Relaxed point defects in Mg2ZnO3 (P-3m1)

Each is one defect in a periodic cell, named by the atoms that it adds and removes. Nearby atoms may have rearranged, and its site needn't be the most stable one. Unless it was free, the lattice is the bulk crystal's, which may come from another functional.

One interstitial P atom (Mg32O48PZn16, charge +3), loosely relaxed in r2SCAN:
97
Lattice="8.9737 5.181 0 1.4956 7.7714 -7.3067 1.4956 7.7714 7.3067" pbc="T T T"
O 7.448 11.168 -6.058
O 3.215 8.526 -5.733
Mg 5.991 12.075 -4.905
Mg 8.965 12.082 -4.875
Mg 7.516 9.53 -4.782
Mg 10.458 14.699 -4.814
Mg 2.865 6.844 -4.591
Mg 4.499 9.654 -4.565
O 7.491 12.927 -3.711
O 2.988 5.172 -3.611
O 7.522 7.795 -3.577
O 2.971 10.388 -3.595
O 6.017 10.401 -3.576
O 8.994 10.382 -3.648
O 10.453 12.967 -3.609
O 4.507 7.792 -3.481
Mg 5.983 13.678 -2.623
Mg 9.007 13.797 -2.5
Mg 1.479 6.042 -2.384
Mg 4.495 6.062 -2.355
Mg 3.004 8.645 -2.353
Mg 8.985 8.665 -2.43
Mg 7.503 11.232 -2.431
Mg 4.472 11.262 -2.374
Mg 10.466 16.407 -2.448
Mg 6.005 8.656 -2.33
O 4.342 14.604 -1.398
O 7.591 14.612 -1.404
O 1.497 4.342 -1.265
O 4.482 4.344 -1.26
O 2.934 12.088 -1.26
O 8.989 12.092 -1.266
O 10.481 14.673 -1.259
O 2.99 6.916 -1.215
O 6.025 6.909 -1.203
O 9.04 6.872 -1.211
O 4.502 9.548 -1.202
O 7.507 9.524 -1.219
O 5.977 12.176 -1.213
O 8.903 17.238 -1.233
Zn 5.962 15.538 -1.053
Zn 1.517 2.692 -0.072
Zn 4.466 2.692 -0.081
Zn 4.376 12.928 -0.067
Zn 7.567 12.934 -0.072
Zn 9.043 15.491 -0.079
Zn 2.99 5.212 0.005
Zn 5.978 5.194 0.011
Zn 1.514 7.768 0.006
Zn 4.505 7.79 0.028
Zn 7.502 7.776 0.024
Zn 2.992 10.366 0.014
Zn 5.99 10.392 0.023
Zn 8.978 10.375 0.003
Zn 10.419 18.115 -0.005
P 5.994 15.559 0.997
O 1.482 6.045 1.25
O 7.457 11.304 1.249
O 2.999 3.362 1.259
O 4.496 6.038 1.259
O 7.554 6.023 1.257
O 9.023 8.591 1.25
O 2.986 8.658 1.261
O 5.995 8.65 1.268
O 4.499 11.315 1.257
O 3.054 13.861 1.267
O 8.891 13.88 1.257
O 10.397 16.422 1.251
O 5.992 14.077 1.572
O 7.278 16.3 1.571
Mg 1.489 4.318 2.428
Mg 2.98 6.908 2.414
Mg 6.002 6.908 2.412
Mg 4.491 9.529 2.412
Mg 7.502 9.52 2.395
Mg 2.974 12.099 2.431
Mg 8.964 12.094 2.428
Mg 10.454 14.704 2.402
Mg 5.987 12.082 2.493
Mg 7.613 14.624 2.74
O 2.974 5.141 3.601
O 7.504 7.785 3.608
O 2.968 10.398 3.594
O 6.001 10.39 3.609
O 8.95 10.356 3.63
O 10.421 12.968 3.602
O 4.478 7.775 3.668
O 7.485 12.934 3.711
Mg 2.864 8.718 4.684
Mg 6.094 8.707 4.692
Mg 1.436 6.016 4.784
Mg 4.479 11.277 4.807
Mg 7.471 11.236 4.859
Mg 8.993 13.798 4.933
O 4.479 9.64 5.901
O 8.939 12.052 6.047
Zn 10.388 12.881 7.241

One interstitial P atom (Mg32O48PZn16, charge +5), loosely relaxed in r2SCAN:
97
Lattice="8.9737 5.181 0 1.4956 7.7714 -7.3067 1.4956 7.7714 7.3067" pbc="T T T"
P 4.502 9.51 -6.795
O 3.271 8.797 -6.184
O 7.528 11.256 -5.93
Mg 9.03 12.123 -4.85
Mg 3.006 6.842 -4.79
Mg 7.547 9.552 -4.808
Mg 6.061 12.122 -4.809
Mg 10.419 14.723 -4.791
Mg 4.507 9.511 -4.383
O 1.547 7.8 -3.692
O 7.44 7.801 -3.702
O 9.001 10.382 -3.653
O 4.493 12.906 -3.701
O 7.508 12.967 -3.652
O 2.987 5.182 -3.642
O 4.5 7.752 -3.623
O 2.979 10.382 -3.624
O 6.031 10.39 -3.605
O 8.973 15.54 -3.643
Mg 1.498 6.056 -2.455
Mg 8.946 8.654 -2.547
Mg 5.984 13.785 -2.546
Mg 8.985 13.812 -2.456
Mg 4.49 6.05 -2.436
Mg 2.966 8.621 -2.381
Mg 6.033 8.625 -2.367
Mg 7.51 11.244 -2.421
Mg 4.504 11.275 -2.369
Mg 10.477 16.407 -2.436
O 1.524 4.335 -1.284
O 4.439 4.347 -1.282
O 8.945 6.843 -1.322
O 2.992 6.924 -1.267
O 5.981 6.913 -1.264
O 4.512 9.514 -1.258
O 2.996 12.087 -1.264
O 9 12.104 -1.27
O 4.415 14.69 -1.322
O 7.506 14.698 -1.283
O 10.483 14.672 -1.267
O 8.977 17.212 -1.284
O 7.538 9.481 -1.217
O 5.996 12.15 -1.219
Zn 0.878 2.904 -0.192
Zn 5.943 14.85 -0.189
Zn 2.989 5.283 -0.066
Zn 9.061 15.491 -0.066
Zn 6.034 5.334 0.021
Zn 1.504 7.777 0.001
Zn 4.443 7.802 0.011
Zn 7.315 7.796 0.035
Zn 2.995 10.312 0.01
Zn 5.969 10.353 0.027
Zn 8.929 10.479 0.015
Zn 4.43 12.8 0.035
Zn 7.558 12.852 0.014
Zn 10.63 18.105 0.02
O 3.007 3.152 1.143
O 7.223 16.578 1.143
O 1.504 5.98 1.233
O 4.485 5.988 1.247
O 7.56 6.077 1.24
O 3.062 13.872 1.24
O 8.92 13.856 1.232
O 10.419 16.436 1.246
O 2.961 8.619 1.263
O 5.946 8.625 1.285
O 4.459 11.199 1.284
O 7.458 11.214 1.281
O 8.952 8.641 1.37
O 5.978 13.795 1.371
Mg 2.974 6.89 2.421
Mg 8.968 12.086 2.442
Mg 10.444 14.674 2.42
Mg 1.433 4.348 2.502
Mg 5.981 6.92 2.466
Mg 4.46 9.484 2.467
Mg 7.443 9.5 2.468
Mg 3 12.082 2.466
Mg 5.965 12.059 2.467
Mg 7.473 14.607 2.503
O 10.427 12.929 3.619
O 4.469 7.775 3.686
O 2.984 10.345 3.685
O 5.948 10.344 3.704
O 8.962 10.361 3.656
O 7.471 12.94 3.658
Mg 1.465 6.028 4.834
Mg 2.903 8.585 4.777
Mg 6.032 8.596 4.82
Mg 7.499 11.236 4.763
Mg 4.476 11.288 4.822
Mg 8.943 13.797 4.834
O 8.896 12.044 6.072
O 4.492 9.504 6.292
Zn 6.61 10.72 7.128
Zn 10.376 12.899 7.22

One interstitial P atom (Mg32O48PZn16, atomic moments summing to 0.8 μB), loosely relaxed in r2SCAN:
97
Lattice="8.9737 5.181 0 1.4956 7.7714 -7.3067 1.4956 7.7714 7.3067" pbc="T T T"
Zn 1.557 7.799 -7.247
O 7.548 11.257 -5.957
O 2.905 8.508 -5.838
Mg 2.97 6.875 -4.773
Mg 4.482 9.495 -4.832
Mg 7.474 9.48 -4.807
Mg 5.992 12.103 -4.791
Mg 8.994 12.097 -4.822
Mg 10.466 14.651 -4.792
O 2.984 5.195 -3.666
O 8.989 15.521 -3.656
O 4.482 7.752 -3.585
O 7.491 7.751 -3.605
O 2.981 10.352 -3.591
O 5.998 10.357 -3.59
O 8.962 10.365 -3.642
O 10.434 12.932 -3.58
O 4.487 12.983 -3.584
O 7.482 12.956 -3.624
Mg 8.96 8.638 -2.478
Mg 1.474 6.06 -2.417
Mg 4.48 6.067 -2.418
Mg 2.987 8.628 -2.409
Mg 5.975 8.637 -2.425
Mg 4.498 11.223 -2.424
Mg 7.472 11.226 -2.423
Mg 5.979 13.84 -2.43
Mg 8.97 13.81 -2.408
Mg 10.501 16.393 -2.427
O 1.461 4.364 -1.306
O 4.519 4.372 -1.323
O 5.972 6.916 -1.254
O 8.91 6.888 -1.297
O 3.018 12.088 -1.252
O 9.048 17.266 -1.324
O 2.975 6.896 -1.233
O 4.486 9.496 -1.231
O 7.488 9.491 -1.226
O 5.99 12.103 -1.232
O 8.951 12.099 -1.249
O 4.492 14.703 -1.232
O 7.467 14.706 -1.245
O 10.456 14.678 -1.233
Zn 1.066 2.738 0.024
Zn 6.02 5.246 0.004
Zn 1.5 7.763 0.013
Zn 4.438 7.754 0.014
Zn 7.363 7.777 0.007
Zn 2.978 10.335 0.01
Zn 5.97 10.361 0.011
Zn 8.96 10.434 0.003
Zn 4.49 12.917 0.01
Zn 7.502 12.943 0.011
Zn 8.923 15.571 0.042
Zn 10.594 18.138 0.004
Zn 7.935 18.307 0.003
Zn 2.993 5.057 0.05
Zn 5.981 15.346 0.199
O 4.506 6.023 1.241
O 10.455 16.426 1.235
O 1.485 6.031 1.265
O 7.48 6.055 1.274
O 2.977 8.623 1.266
O 5.969 8.63 1.264
O 8.911 8.653 1.346
O 4.481 11.218 1.257
O 7.49 11.227 1.252
O 3.001 13.796 1.284
O 5.986 13.755 1.318
O 8.976 13.786 1.269
O 2.993 3.565 1.502
O 7.551 16.277 1.457
Mg 2.996 6.869 2.421
Mg 5.974 6.885 2.437
Mg 4.475 9.486 2.44
Mg 7.474 9.513 2.436
Mg 2.964 12.087 2.424
Mg 6.001 12.073 2.427
Mg 8.985 12.08 2.444
Mg 10.443 14.685 2.417
Mg 1.495 4.327 2.514
Mg 7.5 14.641 2.531
O 4.483 7.705 3.568
O 2.928 10.392 3.563
O 6.039 10.395 3.569
O 10.446 12.929 3.639
O 8.989 10.366 3.661
O 7.493 12.947 3.662
Mg 4.484 11.328 4.725
Mg 2.891 8.579 4.75
Mg 6.081 8.585 4.759
Mg 7.502 11.235 4.817
Mg 1.499 6.043 4.883
Mg 8.958 13.804 4.874
O 4.481 9.471 5.348
O 8.975 12.082 6.076
P 4.491 9.74 6.907

One interstitial P atom (Mg32O48PZn16, charge +2, atomic moments summing to 0.8 μB), loosely relaxed in r2SCAN:
97
Lattice="8.9737 5.181 0 1.4956 7.7714 -7.3067 1.4956 7.7714 7.3067" pbc="T T T"
O 7.51 11.253 -6.018
O 3.079 8.67 -5.758
Mg 5.991 12.126 -4.878
Mg 9.007 12.11 -4.867
Mg 3.01 6.87 -4.797
Mg 7.507 9.564 -4.822
Mg 10.469 14.708 -4.811
Mg 4.474 9.638 -4.622
O 7.449 7.813 -3.688
O 8.987 10.375 -3.657
O 7.494 12.949 -3.689
O 8.991 15.544 -3.655
O 2.99 5.181 -3.629
O 1.512 7.77 -3.64
O 4.523 7.797 -3.606
O 2.983 10.414 -3.579
O 6.009 10.404 -3.615
Mg 5.979 13.776 -2.612
Mg 8.975 8.648 -2.463
Mg 9.002 13.787 -2.477
Mg 1.511 6.054 -2.445
Mg 4.507 6.073 -2.424
Mg 3 8.636 -2.412
Mg 6.003 8.65 -2.408
Mg 7.496 11.24 -2.445
Mg 4.485 11.267 -2.396
Mg 10.468 16.409 -2.433
O 4.364 14.584 -1.408
O 7.557 14.617 -1.357
O 1.504 4.358 -1.288
O 4.51 4.383 -1.278
O 6.017 6.936 -1.252
O 8.998 12.077 -1.276
O 10.476 14.659 -1.26
O 3.009 6.921 -1.246
O 9.011 6.909 -1.242
O 4.504 9.524 -1.238
O 7.506 9.515 -1.246
O 2.957 12.064 -1.25
O 5.986 12.147 -1.225
O 8.986 17.26 -1.237
Zn 5.956 14.583 -0.27
Zn 9.003 15.514 -0.075
Zn 4.659 2.849 -0.036
Zn 1.339 2.892 0.002
Zn 3.015 5.248 0.018
Zn 6.026 5.267 0.001
Zn 1.527 7.774 -0.005
Zn 4.496 7.8 0.014
Zn 7.464 7.788 0.014
Zn 2.963 10.317 0.011
Zn 5.981 10.344 0.02
Zn 8.963 10.404 0.005
Zn 4.339 12.77 0.036
Zn 7.615 12.798 0.021
Zn 10.467 18.131 -0.002
P 5.728 16.619 0.251
O 3.027 13.837 1.246
O 8.904 13.891 1.235
O 7.143 16.684 1.158
O 2.981 3.58 1.288
O 1.462 6.092 1.251
O 4.516 6.084 1.259
O 7.544 6.058 1.253
O 5.99 8.645 1.272
O 2.969 8.651 1.27
O 8.96 8.661 1.306
O 4.455 11.192 1.291
O 7.481 11.21 1.28
O 10.399 16.426 1.261
O 5.985 13.7 1.409
Mg 2.974 6.931 2.427
Mg 6.007 6.926 2.431
Mg 10.442 14.701 2.436
Mg 1.491 4.367 2.468
Mg 4.48 9.491 2.462
Mg 7.477 9.506 2.462
Mg 5.979 12.044 2.485
Mg 2.983 12.085 2.47
Mg 8.963 12.113 2.463
Mg 7.443 14.646 2.497
O 2.984 5.185 3.624
O 10.44 12.98 3.628
O 4.485 7.779 3.654
O 2.988 10.361 3.674
O 5.991 10.361 3.662
O 8.964 10.373 3.657
O 7.489 12.957 3.675
Mg 1.445 6.024 4.82
Mg 2.967 8.613 4.827
Mg 6.035 8.611 4.834
Mg 7.487 11.24 4.849
Mg 4.505 11.273 4.848
Mg 8.974 13.826 4.86
O 4.697 9.589 6.015
O 8.95 12.09 6.051
Zn 10.442 12.911 7.246

One interstitial P atom (Mg32O48PZn16, charge +4, atomic moments summing to 0.8 μB), loosely relaxed in r2SCAN:
97
Lattice="8.9737 5.181 0 1.4956 7.7714 -7.3067 1.4956 7.7714 7.3067" pbc="T T T"
P 4.813 9.688 -6.867
O 3.449 8.902 -6.301
O 7.567 11.277 -5.925
Mg 2.999 6.82 -4.778
Mg 7.519 9.539 -4.821
Mg 6.038 12.105 -4.822
Mg 9.025 12.119 -4.834
Mg 10.398 14.733 -4.777
Mg 4.463 9.486 -4.478
O 1.538 7.797 -3.692
O 7.441 7.79 -3.688
O 4.483 12.912 -3.69
O 2.972 5.163 -3.636
O 4.47 7.747 -3.621
O 2.96 10.361 -3.621
O 5.997 10.371 -3.606
O 8.995 10.369 -3.639
O 7.494 12.968 -3.639
O 8.948 15.536 -3.635
Mg 8.942 8.639 -2.504
Mg 5.968 13.786 -2.505
Mg 1.487 6.037 -2.435
Mg 4.484 6.057 -2.444
Mg 2.956 8.616 -2.383
Mg 6.013 8.631 -2.385
Mg 7.49 11.233 -2.423
Mg 4.497 11.255 -2.387
Mg 8.963 13.812 -2.435
Mg 10.478 16.398 -2.443
O 4.457 4.386 -1.317
O 8.91 6.834 -1.318
O 2.978 6.914 -1.262
O 5.976 6.921 -1.266
O 4.492 9.502 -1.255
O 2.998 12.078 -1.267
O 8.984 12.094 -1.266
O 4.392 14.663 -1.316
O 10.467 14.665 -1.262
O 9.017 17.209 -1.318
O 1.505 4.289 -1.24
O 7.509 9.485 -1.229
O 5.986 12.123 -1.23
O 7.459 14.702 -1.24
Zn 0.992 2.746 -0.119
Zn 2.989 5.26 -0.056
Zn 5.866 15.029 -0.118
Zn 9.042 15.503 -0.055
Zn 6.038 5.358 0.028
Zn 4.441 7.799 0.011
Zn 7.352 7.813 0.024
Zn 2.994 10.312 0.011
Zn 5.967 10.354 0.019
Zn 8.935 10.429 0.01
Zn 4.459 12.824 0.023
Zn 7.522 12.888 0.009
Zn 10.465 12.95 0.006
Zn 10.646 18.09 0.025
O 1.505 5.988 1.235
O 4.49 6 1.249
O 7.571 6.075 1.248
O 3.061 13.881 1.245
O 8.93 13.852 1.235
O 10.432 16.431 1.25
O 2.99 3.272 1.289
O 2.961 8.618 1.267
O 5.946 8.621 1.283
O 8.934 8.636 1.344
O 4.456 11.202 1.283
O 7.456 11.214 1.269
O 5.963 13.782 1.345
O 7.318 16.497 1.291
Mg 2.974 6.888 2.429
Mg 8.969 12.086 2.42
Mg 10.443 14.675 2.429
Mg 1.446 4.327 2.478
Mg 5.964 6.916 2.473
Mg 4.456 9.481 2.465
Mg 7.439 9.498 2.458
Mg 2.989 12.07 2.473
Mg 5.962 12.056 2.458
Mg 7.462 14.633 2.479
O 8.964 10.354 3.636
O 7.468 12.948 3.635
O 10.428 12.928 3.622
O 4.462 7.769 3.685
O 2.977 10.342 3.685
O 5.952 10.344 3.685
Mg 7.502 11.239 4.729
Mg 1.463 6.017 4.82
Mg 2.909 8.587 4.8
Mg 6.005 8.611 4.844
Mg 4.478 11.259 4.843
Mg 8.932 13.8 4.821
O 8.885 12.037 6.057
O 4.447 9.475 6.175
Zn 6.676 10.762 7.095
Zn 10.352 12.885 7.21

One interstitial C atom (CMg32O48Zn16, charge +2), loosely relaxed in r2SCAN:
97
Lattice="8.9737 5.181 0 1.4956 7.7714 -7.3067 1.4956 7.7714 7.3067" pbc="T T T"
O 7.455 11.185 -6.061
O 3.354 8.721 -5.782
Mg 6.004 12.1 -4.899
Mg 8.997 12.095 -4.872
Mg 3.013 6.824 -4.767
Mg 7.515 9.549 -4.787
Mg 10.459 14.719 -4.8
Mg 4.5 9.72 -4.503
O 1.538 7.788 -3.669
O 7.454 7.794 -3.655
O 8.992 10.381 -3.656
O 7.507 12.944 -3.707
O 2.984 5.167 -3.631
O 4.496 7.771 -3.551
O 2.972 10.413 -3.567
O 6.03 10.42 -3.568
Mg 5.994 13.729 -2.621
Mg 9.008 13.795 -2.488
Mg 1.501 6.045 -2.433
Mg 4.494 6.047 -2.4
Mg 2.998 8.625 -2.384
Mg 6.007 8.627 -2.376
Mg 8.975 8.646 -2.448
Mg 7.502 11.243 -2.419
Mg 10.464 16.414 -2.433
Mg 4.481 11.292 -2.337
O 4.37 14.644 -1.377
O 7.567 14.638 -1.391
O 1.49 4.345 -1.274
O 4.481 4.343 -1.275
O 8.984 12.103 -1.265
O 10.487 14.671 -1.266
O 2.995 6.909 -1.236
O 6.015 6.905 -1.228
O 9.006 6.877 -1.225
O 4.507 9.522 -1.235
O 7.503 9.5 -1.24
O 2.962 12.102 -1.22
O 5.986 12.151 -1.243
O 8.92 17.235 -1.22
Zn 5.974 15.169 -0.583
Zn 1.52 2.699 -0.09
Zn 4.46 2.7 -0.098
Zn 9.057 15.488 -0.08
Zn 2.987 5.219 0.007
Zn 5.976 5.201 -0.007
Zn 1.499 7.76 -0.004
Zn 4.495 7.78 0.016
Zn 7.507 7.772 0.019
Zn 5.993 10.35 0.021
Zn 3.002 10.352 0.018
Zn 8.973 10.372 -0.005
Zn 7.487 12.91 0.026
Zn 10.446 18.12 0.004
Zn 4.47 12.922 0.056
C 5.986 16.138 0.955
O 8.907 13.893 1.24
O 3.002 3.464 1.267
O 4.507 6.05 1.255
O 7.563 6.034 1.256
O 1.477 6.059 1.258
O 2.968 8.642 1.254
O 5.998 8.63 1.263
O 9.038 8.583 1.261
O 4.464 11.214 1.27
O 7.492 11.203 1.259
O 5.979 13.725 1.344
O 3.033 13.877 1.255
O 10.392 16.424 1.262
O 7.128 16.493 1.515
Mg 1.488 4.342 2.439
Mg 2.973 6.922 2.425
Mg 6.006 6.917 2.42
Mg 4.477 9.492 2.434
Mg 7.491 9.494 2.437
Mg 2.982 12.085 2.449
Mg 8.96 12.092 2.444
Mg 10.442 14.695 2.432
Mg 5.983 12.047 2.466
Mg 7.454 14.602 2.542
O 2.983 5.163 3.622
O 4.478 7.761 3.639
O 7.489 7.781 3.638
O 2.961 10.372 3.631
O 5.987 10.36 3.637
O 10.435 12.968 3.625
O 8.959 10.356 3.655
O 7.482 12.939 3.677
Mg 1.452 6.026 4.817
Mg 2.957 8.664 4.798
Mg 5.993 8.661 4.8
Mg 4.477 11.249 4.82
Mg 7.465 11.231 4.847
Mg 8.968 13.811 4.864
O 4.473 9.575 5.963
O 8.93 12.064 6.034
Zn 10.367 12.887 7.221

One interstitial C atom (CMg32O48Zn16, charge +4), loosely relaxed in r2SCAN:
97
Lattice="8.9737 5.181 0 1.4956 7.7714 -7.3067 1.4956 7.7714 7.3067" pbc="T T T"
C 4.5 9.505 -6.72
O 3.344 8.84 -6.214
O 7.528 11.255 -5.99
Mg 9.022 12.117 -4.863
Mg 3.017 6.842 -4.808
Mg 7.539 9.563 -4.816
Mg 6.068 12.111 -4.817
Mg 10.427 14.736 -4.808
Mg 4.502 9.507 -4.521
O 1.549 7.803 -3.708
O 9.001 10.381 -3.655
O 7.509 12.969 -3.655
O 2.988 5.18 -3.644
O 4.496 7.764 -3.641
O 2.99 10.374 -3.64
O 6.014 10.381 -3.632
O 8.97 15.541 -3.644
Mg 1.498 6.062 -2.458
Mg 8.947 8.653 -2.51
Mg 5.984 13.783 -2.512
Mg 8.99 13.81 -2.457
Mg 4.492 6.055 -2.441
Mg 2.977 8.626 -2.402
Mg 6.015 8.629 -2.395
Mg 7.501 11.24 -2.43
Mg 4.498 11.258 -2.394
Mg 10.481 16.405 -2.441
O 1.506 4.341 -1.28
O 4.46 4.352 -1.274
O 2.996 6.926 -1.27
O 5.981 6.915 -1.259
O 8.941 6.87 -1.307
O 4.506 9.51 -1.262
O 2.994 12.084 -1.258
O 8.995 12.101 -1.267
O 4.437 14.67 -1.307
O 7.504 14.678 -1.279
O 10.488 14.673 -1.27
O 8.988 17.232 -1.273
O 7.51 9.491 -1.238
O 5.991 12.123 -1.236
Zn 1.065 2.815 -0.146
Zn 2.986 5.272 -0.068
Zn 5.96 15.056 -0.144
Zn 9.053 15.495 -0.07
Zn 6.02 5.284 0.005
Zn 1.502 7.774 -0.007
Zn 4.463 7.799 0.007
Zn 7.369 7.796 0.021
Zn 3.003 10.325 0.009
Zn 5.97 10.356 0.023
Zn 8.927 10.439 0.004
Zn 4.45 12.847 0.022
Zn 7.527 12.88 0.005
Zn 10.572 18.118 0.005
O 3.007 3.064 1.104
O 7.148 16.61 1.105
O 1.507 5.978 1.235
O 7.56 6.072 1.24
O 3.054 13.875 1.238
O 8.925 13.862 1.236
O 4.477 5.985 1.25
O 2.967 8.618 1.262
O 5.952 8.622 1.284
O 8.949 8.644 1.317
O 4.46 11.205 1.285
O 7.46 11.217 1.28
O 5.978 13.789 1.318
O 10.413 16.43 1.251
Mg 2.975 6.89 2.426
Mg 8.962 12.083 2.444
Mg 10.45 14.676 2.427
Mg 1.423 4.334 2.49
Mg 5.981 6.917 2.461
Mg 4.462 9.484 2.475
Mg 7.449 9.498 2.464
Mg 2.997 12.085 2.461
Mg 5.968 12.065 2.466
Mg 7.457 14.611 2.489
O 2.994 5.13 3.595
O 10.433 12.931 3.624
O 8.933 15.572 3.594
O 4.469 7.78 3.706
O 2.991 10.344 3.707
O 5.945 10.34 3.721
O 8.957 10.36 3.658
O 7.47 12.941 3.658
Mg 1.47 6.024 4.838
Mg 2.902 8.583 4.809
Mg 6.033 8.596 4.849
Mg 7.494 11.236 4.805
Mg 4.479 11.29 4.849
Mg 8.943 13.805 4.836
O 8.925 12.063 6.053
O 4.493 9.5 6.486
Zn 6.415 10.616 7.176
Zn 10.392 12.908 7.222

One interstitial C atom (CMg32O48Zn16, atomic moments summing to 1.6 μB), loosely relaxed in r2SCAN:
97
Lattice="8.9737 5.181 0 1.4956 7.7714 -7.3067 1.4956 7.7714 7.3067" pbc="T T T"
Zn 1.528 7.791 -7.27
Zn 6.093 10.426 -7.151
O 7.491 11.232 -6.002
O 2.927 8.597 -5.892
Mg 2.97 6.906 -4.801
Mg 4.49 9.5 -4.819
Mg 7.493 9.487 -4.798
Mg 5.983 12.11 -4.797
Mg 8.979 12.092 -4.84
Mg 10.458 14.664 -4.802
O 2.987 5.205 -3.663
O 8.993 15.529 -3.665
O 4.488 7.765 -3.603
O 7.492 7.758 -3.604
O 2.987 10.368 -3.603
O 5.995 10.369 -3.598
O 8.971 10.367 -3.635
O 10.447 12.94 -3.6
O 4.483 12.971 -3.603
O 7.483 12.95 -3.633
Mg 1.482 6.053 -2.418
Mg 4.488 6.056 -2.421
Mg 2.991 8.636 -2.414
Mg 5.984 8.638 -2.416
Mg 8.988 8.622 -2.43
Mg 4.492 11.226 -2.415
Mg 7.476 11.225 -2.417
Mg 5.978 13.835 -2.43
Mg 8.976 13.803 -2.418
Mg 10.48 16.402 -2.421
O 1.503 4.314 -1.262
O 4.48 4.314 -1.272
O 4.478 14.69 -1.251
O 7.48 14.688 -1.263
O 8.967 17.267 -1.272
O 2.986 6.901 -1.241
O 5.981 6.904 -1.246
O 8.979 6.896 -1.25
O 4.487 9.499 -1.233
O 7.49 9.494 -1.234
O 2.987 12.089 -1.247
O 5.984 12.102 -1.233
O 8.967 12.087 -1.246
O 10.461 14.68 -1.239
Zn 2.996 5.133 0.022
Zn 5.993 5.191 0.005
Zn 1.496 7.772 0.014
Zn 4.474 7.764 0.013
Zn 7.456 7.762 0.005
Zn 2.982 10.358 0.015
Zn 5.981 10.361 0.014
Zn 8.976 10.382 0.005
Zn 4.467 12.939 0.005
Zn 7.496 12.95 0.005
Zn 8.935 15.57 0.022
Zn 10.48 18.134 0.004
Zn 1.398 2.645 0.164
Zn 5.977 15.428 0.158
O 4.496 6.028 1.249
O 10.459 16.423 1.25
O 1.489 6.04 1.268
O 7.475 6.044 1.275
O 2.984 8.631 1.26
O 5.991 8.632 1.259
O 8.968 8.64 1.296
O 4.488 11.235 1.26
O 7.494 11.236 1.255
O 2.988 13.814 1.274
O 5.982 13.809 1.296
O 8.966 13.813 1.269
O 2.996 3.53 1.411
O 7.545 16.371 1.41
Mg 2.993 6.884 2.423
Mg 5.976 6.889 2.426
Mg 4.484 9.497 2.441
Mg 7.488 9.514 2.429
Mg 2.971 12.094 2.426
Mg 6 12.092 2.43
Mg 10.45 14.693 2.422
Mg 1.501 4.337 2.506
Mg 8.975 12.089 2.452
Mg 7.496 14.675 2.505
O 4.485 7.716 3.579
O 2.942 10.389 3.58
O 6.029 10.39 3.578
O 10.444 12.939 3.641
O 8.976 10.361 3.668
O 7.48 12.957 3.669
Mg 2.89 8.578 4.761
Mg 6.08 8.578 4.761
Mg 4.486 11.338 4.761
Mg 1.486 6.039 4.883
Mg 7.467 11.22 4.862
Mg 8.965 13.811 4.885
O 4.485 9.497 5.389
O 8.965 12.083 6.063
C 4.492 9.501 6.693

One interstitial C atom (CMg32O48Zn16, charge -2), loosely relaxed in r2SCAN:
97
Lattice="8.9737 5.181 0 1.4956 7.7714 -7.3067 1.4956 7.7714 7.3067" pbc="T T T"
Zn 1.602 7.835 -7.266
Zn 6.028 10.39 -7.17
O 7.471 11.221 -6.024
O 2.872 8.567 -5.784
Mg 8.972 12.088 -4.857
Mg 2.967 6.896 -4.791
Mg 4.49 9.5 -4.841
Mg 7.495 9.494 -4.785
Mg 5.989 12.107 -4.785
Mg 10.445 14.667 -4.794
O 2.987 5.2 -3.667
O 8.987 15.531 -3.668
O 4.483 7.757 -3.577
O 7.498 7.752 -3.583
O 2.976 10.365 -3.579
O 6.003 10.373 -3.566
O 8.962 10.375 -3.649
O 7.485 12.936 -3.647
O 10.424 12.929 -3.58
O 4.481 12.979 -3.584
Mg 1.479 6.065 -2.422
Mg 4.482 6.072 -2.416
Mg 2.992 8.636 -2.412
Mg 5.99 8.638 -2.414
Mg 8.999 8.611 -2.428
Mg 4.493 11.231 -2.417
Mg 7.484 11.229 -2.409
Mg 5.973 13.849 -2.427
Mg 8.982 13.794 -2.419
Mg 10.49 16.386 -2.417
O 1.478 4.396 -1.307
O 4.507 4.399 -1.321
O 8.898 6.871 -1.286
O 4.416 14.634 -1.283
O 7.534 14.622 -1.304
O 9.053 17.245 -1.322
O 2.982 6.921 -1.239
O 5.973 6.921 -1.245
O 4.49 9.503 -1.231
O 7.491 9.496 -1.236
O 2.997 12.075 -1.248
O 5.984 12.099 -1.237
O 8.965 12.085 -1.245
O 10.473 14.665 -1.239
Zn 3.001 5.044 0.033
Zn 5.99 5.178 -0.015
Zn 7.484 7.747 -0.007
Zn 1.498 7.774 0.011
Zn 4.472 7.755 0.02
Zn 2.963 10.36 0.019
Zn 5.981 10.36 0.015
Zn 9.005 10.366 -0.007
Zn 4.466 12.969 -0.008
Zn 7.493 12.972 -0.007
Zn 8.854 15.621 0.032
Zn 10.463 18.138 -0.017
Zn 1.475 2.604 0.153
Zn 5.983 15.521 0.157
O 4.497 6.022 1.239
O 7.505 11.24 1.237
O 10.452 16.428 1.239
O 1.492 6.049 1.273
O 7.46 6.036 1.275
O 2.993 8.638 1.265
O 6.003 8.634 1.254
O 8.985 8.629 1.28
O 4.494 11.241 1.252
O 2.974 13.806 1.274
O 5.979 13.829 1.282
O 8.973 13.808 1.273
O 2.99 3.584 1.526
O 7.591 16.34 1.529
Mg 2.996 6.882 2.426
Mg 5.973 6.889 2.424
Mg 7.496 9.511 2.423
Mg 2.97 12.092 2.421
Mg 6.001 12.097 2.422
Mg 8.979 12.091 2.441
Mg 10.446 14.697 2.424
Mg 1.498 4.339 2.519
Mg 4.488 9.498 2.495
Mg 7.497 14.669 2.52
O 4.489 7.67 3.542
O 2.904 10.416 3.538
O 6.076 10.415 3.535
O 10.446 12.941 3.635
O 8.99 10.365 3.651
O 7.489 12.963 3.651
Mg 2.898 8.582 4.824
Mg 6.064 8.586 4.83
Mg 4.488 11.319 4.827
Mg 1.474 6.037 4.881
Mg 7.456 11.212 4.857
Mg 8.955 13.802 4.882
O 4.478 9.493 5.265
O 8.947 12.073 6.046
C 4.5 9.505 6.703
